Relaxed surfaces of Na2Ca5Ba3B6N12 (P2/m)

Miller indices refer to the conventional cell with roughly a = 6.5 Å, b = 10.0 Å, c = 6.8 Å, beta = 112.0°. A slab's termination, or an adsorbate's site, needn't be the most stable one. Unless it was free, the lattice is the bulk crystal's, which may come from another functional.

A (010) slab (12 B, 6 Ba, 10 Ca, 24 N and 4 Na atoms), relaxed in r2SCAN with the first 28 atoms held:
56
Lattice="6.5867 0 0 -2.5921 6.303 0 0 0 34.104" pbc="T T F"
Na 0 0 12.929
Ba 3.293 0 12.929
N 1.284 2.017 12.929
Ba -1.296 3.152 12.929
B 1.997 3.152 12.929
N 2.71 4.286 12.929
N 5.217 0.907 14.806
N -1.222 5.396 14.806
Ca 0.927 1.562 15.435
Ca 3.067 4.741 15.435
B 4.302 1.607 15.494
B -0.308 4.696 15.494
N 3.347 2.279 16.147
N 0.648 4.024 16.147
B 0 0 17.957
Ba 3.293 0 17.957
N 0.692 1.149 17.957
Na -1.296 3.152 17.957
Ca 1.997 3.152 17.957
N 3.303 5.155 17.957
N 3.347 2.279 19.768
N 0.648 4.024 19.768
B 4.302 1.607 20.421
B -0.308 4.696 20.421
Ca 0.927 1.562 20.479
Ca 3.067 4.741 20.479
N 5.217 0.907 21.109
N -1.222 5.396 21.109
Ba 3.293 0 7.74
B 0 0 7.945
Ca 1.997 3.152 7.86
N 0.751 1.119 7.991
N 3.243 5.184 7.991
Na -1.296 3.152 8.217
N 3.368 2.197 9.516
N 0.627 4.106 9.516
B 4.294 1.568 10.268
B -0.299 4.735 10.268
Ca 0.957 1.51 10.414
Ca 3.038 4.793 10.414
N 5.205 0.93 11.005
N -1.21 5.373 11.005
N 1.293 2.012 22.869
B 1.997 3.152 22.884
N 2.702 4.291 22.869
Na 0 0 22.981
Ba 3.293 0 23.033
Ba -1.296 3.152 23.158
N 5.344 0.778 24.922
N -1.349 5.525 24.922
B 4.36 1.529 25.436
Ca 1.07 1.64 25.404
Ca 2.924 4.663 25.404
B -0.366 4.774 25.436
N 3.334 2.346 25.596
N 0.661 3.957 25.596

A (010) slab (12 B, 6 Ba, 10 Ca, 24 N and 4 Na atoms), relaxed in r2SCAN with the first 28 atoms held:
56
Lattice="6.5867 0 0 -2.5921 6.303 0 0 0 34.038" pbc="T T F"
B 0 0 12.929
Ba 3.293 0 12.929
N 0.692 1.149 12.929
Na -1.296 3.152 12.929
Ca 1.997 3.152 12.929
N 3.303 5.155 12.929
N 3.347 2.279 14.739
N 0.648 4.024 14.739
B 4.302 1.607 15.392
B -0.308 4.696 15.392
Ca 0.927 1.562 15.451
Ca 3.067 4.741 15.451
N 5.217 0.907 16.081
N -1.222 5.396 16.081
Na 0 0 17.957
Ba 3.293 0 17.957
N 1.284 2.017 17.957
Ba -1.296 3.152 17.957
B 1.997 3.152 17.957
N 2.71 4.286 17.957
N 5.217 0.907 19.834
N -1.222 5.396 19.834
Ca 0.927 1.562 20.464
B 4.302 1.607 20.523
B -0.308 4.696 20.523
Ca 3.067 4.741 20.464
N 3.347 2.279 21.175
N 0.648 4.024 21.175
Ba -1.296 3.152 7.797
Na 0 0 7.886
Ba 3.293 0 7.883
N 1.291 2.007 8.021
B 1.997 3.152 7.975
N 2.704 4.296 8.021
N 5.161 0.996 9.58
N -1.167 5.307 9.58
Ca 0.912 1.604 10.404
B 4.273 1.643 10.367
B -0.279 4.66 10.367
Ca 3.083 4.699 10.404
N 3.35 2.27 11.092
N 0.644 4.033 11.092
B 0 0 22.919
N 0.678 1.157 22.904
N 3.317 5.146 22.904
Na -1.296 3.152 22.995
Ca 1.997 3.152 22.987
Ba 3.293 0 23.163
N 3.273 2.382 24.841
N 0.721 3.921 24.841
Ca 0.821 1.512 25.429
B 4.239 1.628 25.39
B -0.245 4.675 25.39
Ca 3.174 4.791 25.429
N 5.193 0.756 25.674
N -1.198 5.547 25.674

A (021) slab (18 B, 9 Ba, 15 Ca, 36 N and 6 Na atoms), relaxed in r2SCAN with the first 34 atoms held:
84
Lattice="6.5867 0 0 1.4024 16.1265 0 0 0 28.6928" pbc="T T F"
N 4.687 8.961 12.553
N 2.772 14.247 12.738
Ca 3.067 5.269 12.834
B 6.279 5.271 12.76
B 3.687 13.271 12.84
Ca 7.062 13.342 12.822
N 4.642 12.338 12.931
N 1.284 1.576 13.094
N 5.364 5.388 13.735
B 1.997 2.464 13.802
Ba 5.291 2.464 13.802
Na 2.699 10.527 13.802
Ca 5.992 10.527 13.802
N 6.619 15.665 13.869
N 2.71 3.351 14.51
N 7.341 8.715 14.673
Ca 4.922 7.711 14.782
B 1.71 7.783 14.764
Ca 2.33 15.784 14.77
B 5.705 15.783 14.844
N 2.625 6.807 14.866
N 7.297 12.093 15.051
Ba 0.701 4.927 15.767
Na 3.995 4.927 15.767
N 4.642 10.08 15.762
B 1.402 12.99 15.767
Ba 4.696 12.99 15.767
N 4.749 15.901 15.773
N 2.094 13.888 16.484
N 5.364 3.047 16.669
B 3.687 10.198 16.691
Ca 3.067 2.143 16.753
B 6.279 2.071 16.771
Ca 7.062 10.196 16.765
N 0.716 2.354 8.799
B 1.786 1.525 8.853
Ca 5.24 1.132 8.951
Ba 2.961 13.948 9.029
N 2.811 0.697 9.133
N 7.357 15.224 9.814
Ca 2.088 5.552 9.934
B 6.385 14.305 9.89
N 2.672 11.502 10.054
N 5.341 13.519 10.135
Na 5.105 5.519 10.475
N 3.304 3.968 10.81
B 4.214 2.991 10.942
B 1.716 11.262 10.937
Ca 4.865 11.381 10.856
Ca 0.946 2.838 11.025
N 3.358 7.111 11.085
N 5.169 2.094 11.171
Ba 4.693 15.955 11.619
N 0.564 5.263 11.711
B 4.049 8.056 11.788
Ba 0.899 8.36 11.873
N 7.348 10.988 11.881
Na 1.409 16.119 11.855
N 0.607 1.088 16.906
N 5.339 6.581 16.892
B 5.998 7.466 17.637
Na 6.591 15.891 17.587
N 2.731 4.456 17.729
N 2.797 10.296 17.704
Ba 2.816 7.296 17.826
Ca 3.514 15.469 17.768
N 6.656 8.379 18.379
Ca 2.244 12.503 18.374
B 1.753 4.617 18.617
N 4.453 13.29 18.587
Ca 4.953 4.445 18.843
N 6.61 11.702 18.832
B 5.564 12.563 18.768
N 3.246 0.932 18.865
N 0.717 4.783 19.434
B 4.182 1.647 19.527
Na 1.353 9.839 19.638
Ba 4.728 9.731 19.682
Ba 1.011 2.212 20.1
N 5.091 2.428 20.097
N 4.607 6.818 20.284
Ca 6.913 6.827 20.381
B 3.439 7.348 20.662
N 2.327 8.094 20.668

A (001) slab (12 B, 6 Ba, 10 Ca, 24 N and 4 Na atoms), relaxed in r2SCAN with the first 21 atoms held:
56
Lattice="6.5867 0 0 0 10.0574 0 0 0 28.6681" pbc="T T F"
Na 0 0 12.186
Ba 3.293 0 12.186
B 0 5.029 12.186
Ba 3.293 5.029 12.186
N 5.217 1.877 13.094
N 5.217 8.181 13.094
N 0.692 5.029 13.335
Ca 0.927 2.507 13.748
Ca 0.927 7.551 13.748
B 4.302 2.565 13.793
B 4.302 7.492 13.793
N 1.284 0 14.203
N 3.347 3.218 14.465
N 3.347 6.839 14.465
B 1.997 0 15.338
Ba 5.291 0 15.338
Ca 1.997 5.029 15.338
Na 5.291 5.029 15.338
N 0.648 3.218 16.211
N 0.648 6.839 16.211
N 2.71 0 16.473
N 3.563 0 8.255
Ba 1.186 0 8.747
Ca 4.513 5.029 9.095
B 4.455 0 9.218
Na 1.396 5.029 9.597
N 3.323 3.374 9.979
N 3.323 6.684 9.979
N 5.333 0 10.27
B 2.342 2.592 10.464
B 2.342 7.466 10.464
Ca 5.572 2.367 10.814
Ca 5.572 7.691 10.814
N 1.359 1.883 11.034
N 5.965 5.029 10.963
N 1.359 8.175 11.034
Ca 3.06 2.49 16.922
B 6.303 2.529 16.878
B 6.303 7.529 16.878
Ca 3.06 7.568 16.922
N 3.38 5.029 17.152
N 5.386 1.767 17.498
N 5.386 8.29 17.498
B 4.236 5.029 18.173
Na 3.995 0 18.461
Ba 0.774 0 18.712
Ba 1.125 5.029 19.005
N 5.032 5.029 19.24
N 2.892 1.949 19.286
N 2.892 8.109 19.286
Ca 4.984 2.807 19.789
Ca 4.984 7.251 19.789
B 1.79 2.282 19.965
B 1.79 7.775 19.965
N 0.556 2.54 20.355
N 0.556 7.518 20.355

A (10-1) slab (12 B, 6 Ba, 10 Ca, 24 N and 4 Na atoms), relaxed in r2SCAN with the first 20 atoms held:
56
Lattice="7.4622 0 0 0 10.0574 0 0 0 26.9271" pbc="T T F"
N 3.559 1.877 11.874
N 7.272 3.218 11.909
N 7.272 6.839 11.909
N 3.559 8.181 11.874
N 1.135 0 13.511
Na 3.526 0 13.516
N 5.917 0 13.522
B 7.257 0 13.516
Ca 5.342 2.507 13.464
N 2.185 5.029 13.547
B 3.526 5.029 13.516
N 4.866 5.029 13.486
Ca 7.257 5.029 13.516
Ca 5.342 7.551 13.464
Ca 1.71 2.507 13.569
Ca 1.71 7.551 13.569
N 7.242 3.218 15.124
N 7.242 6.839 15.124
N 3.493 1.877 15.159
N 3.493 8.181 15.159
N 6.027 5.095 7.788
B 7.387 5.203 7.792
N 5.265 0.034 7.901
Na 0.262 0.236 7.917
N 1.261 5.368 7.899
B 3.915 9.935 7.886
N 2.603 9.7 8.034
Ca 3.645 4.919 8.089
Ca 5.696 2.516 8.265
Ca 5.634 7.58 8.274
Ca 1.838 7.593 8.364
N 3.757 6.769 9.588
N 7.421 8.219 9.617
N 7.294 1.78 9.671
N 3.976 3.324 9.662
Ba 1.785 0.174 10.74
Ba 1.697 4.837 10.747
B 7.246 2.524 10.776
B 3.787 2.602 10.774
B 3.655 7.462 10.753
B 7.35 7.498 10.759
Ba 5.494 10.018 10.812
Na 5.419 5.042 10.963
Na 1.639 5.477 15.837
B 7.291 7.863 16.003
B 3.452 7.289 16.182
Ba 5.917 0.816 16.34
B 3.7 2.584 16.284
B 0.338 3.368 16.338
Ba 2.16 9.942 16.622
Ba 5.712 5.229 16.751
N 7.349 8.859 16.878
N 3.328 6.401 17.177
N 4.124 3.052 17.456
N 0.704 3.786 17.54
Ca 2.64 4.49 18.354

A (120) slab (18 B, 9 Ba, 15 Ca, 36 N and 6 Na atoms), relaxed in r2SCAN with the first 34 atoms held:
84
Lattice="6.8152 0 0 -1.8048 15.7983 0 0 0 28.5194" pbc="T T F"
Ca 3.597 5.174 11.883
B 2.656 13.007 11.882
Ca -0.713 13.083 11.895
B 0.15 5.173 11.96
N 3.65 13.893 12.043
N 1.706 8.73 12.218
Na 0 0 12.904
Ba 3.408 0 12.904
N 5.981 5.104 12.863
Na -0.902 7.899 12.904
B 2.505 7.899 12.904
N -0.97 10.694 12.944
N 3.304 7.069 13.589
N 1.36 1.906 13.764
B 4.86 10.625 13.848
Ca 5.723 2.715 13.913
B 2.355 2.791 13.926
Ca 1.413 10.624 13.925
N 3.34 3.691 14.03
N -0.428 14.291 14.148
N 3.865 10.617 14.748
Ba 1.253 5.55 14.843
Ca 4.66 5.55 14.843
B 0.35 13.449 14.843
Ba 3.758 13.449 14.843
N 5.455 0.484 14.938
N 1.129 12.608 15.537
N -0.834 7.409 15.656
Ca 1.092 0.476 15.761
B 4.46 0.475 15.838
B 0.15 8.309 15.76
Ca 3.597 8.385 15.773
N 1.145 9.195 15.921
N 6.016 4.032 16.096
B 0.46 2.439 7.923
N 1.715 2.873 8.061
N 5.975 2.199 8.152
Ca 3.74 1.709 8.365
Ba 5.814 4.695 8.97
N 3.748 12.717 8.977
Na 1.41 13.017 8.969
Na 2.56 4.727 9.054
B 5.01 12.378 9.191
N 1.669 15.479 9.473
N -0.697 11.865 9.768
N 3.732 6.71 9.883
Ca 3.934 14.93 9.894
B 4.842 7.462 10.065
B 0.519 15.34 10.12
N 3.951 3.339 10.339
N -0.856 8.17 10.304
Ca 1.407 7.317 10.39
Ba 3.808 10.451 10.699
Ba 1.093 2.246 10.778
N -0.565 15.292 10.916
N 1.106 5.144 11.012
Ca 0.265 10.245 10.995
B 4.666 2.466 11.077
N 5.38 1.623 11.823
N 1.714 12.051 11.874
Na 3.584 3.377 16.474
Na 2.398 10.98 16.737
N 3.512 0.525 16.804
B -0.085 3.163 16.811
N 3.459 5.932 16.811
Ba -0.863 10.891 16.766
N 0.616 2.213 17.469
B 2.37 5.962 17.606
Ca 1.404 13.839 17.576
Ca 5.768 6.211 17.764
N 3.762 13.71 17.983
N 3.794 9.769 18.077
N 1.218 6.077 18.248
N -0.78 14.969 18.197
B 5.165 13.801 18.396
Ba 5.677 0.493 18.537
Ca 2.133 1.065 18.535
B 4.707 8.949 18.653
N 1.329 11.639 18.994
N 5.682 8.182 19.1
Ba 1.427 8.498 19.088
N -1.107 12.606 19.161
B 0.138 12.125 19.252
Ca 3.586 11.748 19.359

A (101) slab (18 B, 9 Ba, 15 Ca, 36 N and 6 Na atoms), relaxed in r2SCAN with the first 46 atoms held:
84
Lattice="10.0574 0 0 0 11.1346 0 0 0 30.1891" pbc="T T F"
N 5.029 5.509 12.154
N 0 11.052 12.154
N 3.218 9.39 13.448
N 6.839 9.39 13.448
N 3.218 1.469 13.537
N 6.839 1.469 13.537
B 2.565 2.637 13.524
B 7.492 2.637 13.524
N 1.877 3.787 13.465
N 8.181 3.787 13.465
Na 0 5.43 13.493
B 5.029 5.43 13.493
N 1.877 7.073 13.52
N 8.181 7.073 13.52
B 2.565 8.223 13.461
B 7.492 8.223 13.461
B 0 10.997 13.493
Ca 5.029 10.997 13.493
N 5.029 5.35 14.831
N 0 10.942 14.832
Ca 2.507 5.31 15.305
Ca 7.551 5.31 15.305
Ba 0 2.577 15.357
Na 5.029 2.577 15.357
Ba 0 8.145 15.357
Ba 5.029 8.145 15.357
Ca 2.507 10.979 15.409
Ca 7.551 10.979 15.409
N 0 5.347 15.882
N 5.029 10.939 15.883
N 1.877 1.368 17.249
N 8.181 1.368 17.249
B 2.565 2.518 17.19
B 7.492 2.518 17.19
N 3.218 3.686 17.177
N 6.839 3.686 17.177
B 0 5.292 17.221
Ca 5.029 5.292 17.221
N 1.877 9.217 17.194
N 8.181 9.217 17.194
Na 0 10.86 17.221
B 5.029 10.86 17.221
N 3.218 6.899 17.266
N 6.839 6.899 17.266
B 2.565 8.067 17.253
B 7.492 8.067 17.253
Ca 2.786 0.011 8.403
Ca 7.271 0.009 8.403
N 5.029 0.427 8.497
Na 5.03 2.813 8.477
Ca 5.028 5.818 9.717
B 5.029 0.163 9.824
N 1.942 1.607 9.802
N 8.117 1.606 9.8
B 2.609 2.79 9.765
B 7.449 2.789 9.765
N 3.326 3.913 9.85
N 1.912 9.58 9.76
N 8.146 9.579 9.76
Na 10.056 11.11 9.753
N 6.733 3.913 9.851
B 2.603 8.416 9.88
B 7.455 8.416 9.88
N 3.191 7.263 10.152
N 6.865 7.263 10.151
N 5.029 11.074 11.13
Ba 0 8.369 11.36
Ba 0 2.596 11.456
Na 5.029 8.451 11.507
Ba 5.028 2.762 11.747
Ca 2.506 11.006 11.709
Ca 7.552 11.005 11.709
Ca 2.75 5.599 11.775
Ca 7.307 5.6 11.774
N 10.039 5.235 18.549
N 4.996 11.021 18.556
Ca 2.544 10.687 18.809
Ca 7.383 10.766 18.83
Ba 5.107 2.408 18.906
Ba 0.045 7.776 19.087
Ba 9.892 2.7 19.215
N 0.554 10.444 19.877
B 9.549 0.012 20.323
N 8.473 0.798 20.469

A (10-1) slab (24 B, 12 Ba, 20 Ca, 48 N and 8 Na atoms), relaxed in r2SCAN with the first 40 atoms held:
112
Lattice="7.4622 0 0 0 20.1148 0 0 0 27.0328" pbc="T T F"
N 3.559 1.877 11.874
N 7.272 3.218 11.909
N 7.272 6.839 11.909
N 3.559 8.181 11.874
N 3.559 11.934 11.874
N 7.272 13.275 11.909
N 7.272 16.897 11.909
N 3.559 18.238 11.874
N 1.135 0 13.511
Na 3.526 0 13.516
N 5.917 0 13.522
B 7.257 0 13.516
Ca 5.342 2.507 13.464
N 2.185 5.029 13.547
B 3.526 5.029 13.516
N 4.866 5.029 13.486
Ca 7.257 5.029 13.516
Ca 5.342 7.551 13.464
N 1.135 10.057 13.511
Na 3.526 10.057 13.516
N 5.917 10.057 13.522
B 7.257 10.057 13.516
Ca 5.342 12.564 13.464
N 2.185 15.086 13.547
B 3.526 15.086 13.516
N 4.866 15.086 13.486
Ca 7.257 15.086 13.516
Ca 5.342 17.608 13.464
Ca 1.71 2.507 13.569
Ca 1.71 7.551 13.569
Ca 1.71 12.564 13.569
Ca 1.71 17.608 13.569
N 7.242 3.218 15.124
N 7.242 6.839 15.124
N 7.242 13.275 15.124
N 7.242 16.897 15.124
N 3.493 1.877 15.159
N 3.493 8.181 15.159
N 3.493 11.934 15.159
N 3.493 18.238 15.159
N 5.398 10.776 7.291
Na 6.443 8.698 7.461
B 4.228 10.429 7.829
B 0.195 15.156 7.821
N 1.541 15.251 7.838
N 6.305 15.124 7.902
Ca 3.889 15.024 8.125
Ca 1.902 17.535 8.242
Ca 2.174 12.14 8.38
Ca 6.007 12.625 8.368
Ca 5.905 17.341 8.47
N 3.134 10.178 8.57
N 2.75 2.46 9.449
N 6.973 7.96 9.515
N 3.82 17.035 9.459
N 3.923 13.369 9.618
N 0.213 18.125 9.564
N 6.773 1.783 9.736
N 0.311 11.943 9.659
Ba 1.371 4.763 9.869
N 3.421 6.148 10.144
Ba 4.9 0.344 10.252
Ba 1.537 9.449 10.576
Ba 5.235 9.761 10.569
B 3.184 2.396 10.687
B 7.055 7.314 10.676
B 3.684 17.625 10.712
Ba 1.289 0.389 10.758
B 6.935 2.549 10.805
B 0.035 12.558 10.814
B 3.76 12.614 10.76
B 7.456 17.537 10.77
Ba 1.806 14.976 10.896
Na 5.116 4.815 10.953
B 3.506 7.125 11.021
Na 5.493 14.932 11.119
Na 1.558 4.875 15.914
B 3.546 17.182 16.012
Ba 5.246 4.919 16.137
Na 1.935 14.873 16.079
B 7.016 2.501 16.218
B 0.117 12.606 16.228
B 3.291 2.557 16.273
B 7.058 7.479 16.262
B 3.368 7.567 16.321
Ba 5.762 10.447 16.274
B 3.868 12.453 16.346
B 7.459 17.371 16.356
Ba 5.515 19.507 16.457
Ba 1.817 19.818 16.464
Ba 2.152 10.402 16.78
N 3.631 16.206 16.888
Ba 5.68 14.82 17.164
N 0.278 11.84 17.297
N 6.741 1.886 17.374
N 3.129 3.312 17.414
N 6.839 8.067 17.469
N 0.079 18.017 17.518
N 3.232 6.978 17.573
N 4.302 12.518 17.584
N 3.918 0.12 18.463
Ca 1.147 7.283 18.563
Ca 4.878 2.082 18.653
Ca 1.045 2.568 18.665
Ca 5.15 7.478 18.79
Ca 3.163 4.967 18.908
N 0.746 5.067 19.131
B 2.824 0.372 19.204
B 6.857 5.099 19.212
N 5.511 5.194 19.194
Na 0.609 18.755 19.571
N 1.653 0.719 19.741
